Relaxed structures: P3121 BiPO4(10-10) on I-42d CuGaS2(101)

2 cells of BiPO4(10-10) on 3 of CuGaS2(101), with [0001] along [11-1]; the film is strained by +4.3% and −0.1% in the plane and −1.2% along its normal. The learned potential PET-MAD placed the film on the substrate, for up to three pairs of terminations. DFT then relaxed up to 6 Å on each side of the interface, with the rest of the substrate held and the rest of the film rigid, and the same atoms of each slab alone.

The strained slab of P3121 BiPO4(10-10) alone (18 Bi, 72 O and 18 P atoms), relaxed in r2SCAN+rVV10:
108
Lattice="-2.6528 5.8653 0 -13.2638 -5.8653 0 0 0 30.24" pbc="T T F"
O -11.8 -0.672 6.857
O -5.173 2.259 6.851
O -13.976 0.411 7.606
O -9.006 0.654 7.582
O -7.347 3.344 7.598
O -2.372 3.586 7.581
P -12.457 0.312 7.884
P -5.829 3.244 7.877
O -11.864 1.696 7.984
O -5.235 4.628 7.975
Bi -11.283 -2.286 8.249
Bi -4.654 0.647 8.244
O -13.359 -3.27 8.306
O -6.73 -0.337 8.306
Bi -9.257 2.812 8.61
Bi -2.626 5.742 8.611
P -8.172 0.087 8.708
P -1.538 3.019 8.707
O -12.176 -0.544 9.215
O -5.548 2.39 9.209
O -8.843 -1.127 9.416
O -2.209 1.806 9.418
O -14.721 -1.655 9.722
O -8.091 1.279 9.721
O -11.86 -4.819 10.158
O -5.229 -1.885 10.16
O -7.734 -3.244 10.854
O -10.895 -2.578 10.877
O -1.101 -0.31 10.855
O -4.263 0.355 10.875
P -11.777 -3.815 11.308
P -5.144 -0.881 11.309
Bi -13.287 -0.912 11.554
Bi -6.655 2.021 11.554
O -13.159 -3.237 11.665
O -6.527 -0.304 11.665
O -10.719 0.212 11.653
O -4.087 3.145 11.653
Bi -9.083 -1.427 11.761
Bi -2.451 1.505 11.761
P -10.161 1.605 11.999
P -3.529 4.538 11.999
O -8.655 1.385 12.291
O -2.023 4.318 12.291
O -11.105 -4.572 12.457
O -4.473 -1.64 12.457
O -8.271 -3.654 13.193
O -1.639 -0.721 13.193
O -12.715 -0.899 13.723
O -6.083 2.033 13.723
O -10.322 -1.902 13.886
O -3.69 1.03 13.886
Bi -9.933 -4.152 14.643
P -11.553 -1.343 14.631
Bi -3.301 -1.219 14.643
P -4.921 1.59 14.631
O -11.167 -0.058 15.393
O -4.535 2.875 15.393
O -11.994 -2.495 15.543
O -5.362 0.438 15.543
O -8.436 -3.242 16.073
O -1.804 -0.309 16.073
O -11.059 -4.713 16.811
O -4.427 -1.78 16.811
O -7.593 -1.008 16.976
O -0.961 1.924 16.976
P -8.424 -2.274 17.273
P -1.792 0.659 17.273
Bi -9.971 0.554 17.502
Bi -3.339 3.487 17.502
O -9.843 -1.77 17.613
O -14.035 -1.254 17.601
O -3.211 1.162 17.613
O -7.403 1.679 17.601
Bi -12.399 -2.894 17.709
Bi -5.767 0.039 17.709
P -13.477 0.139 17.947
P -6.845 3.072 17.947
O -11.984 -0.021 18.28
O -5.353 2.911 18.28
O -7.845 -3.098 18.44
O -1.214 -0.166 18.44
O -11.587 -5.123 19.154
O -4.955 -2.191 19.154
O -13.608 -3.417 19.706
O -6.976 -0.484 19.706
O -9.383 0.549 19.697
O -2.751 3.482 19.697
P -8.216 0.024 20.514
P -1.584 2.957 20.514
Bi -13.401 -5.489 20.594
Bi -6.769 -2.556 20.594
O -11.138 -2.342 21.34
O -14.365 -1.606 21.302
O -4.506 0.59 21.34
O -7.734 1.327 21.302
O -8.486 -1.154 21.424
O -1.854 1.779 21.424
O -11.791 -4.75 21.836
O -5.159 -1.817 21.836
Bi -12.504 -0.977 22.266
Bi -5.872 1.955 22.266
P -11.225 -3.487 22.48
P -4.593 -0.555 22.48
O -9.951 -3.869 23.15
O -3.319 -0.937 23.15
O -12.342 -2.791 23.401
O -5.71 0.142 23.401
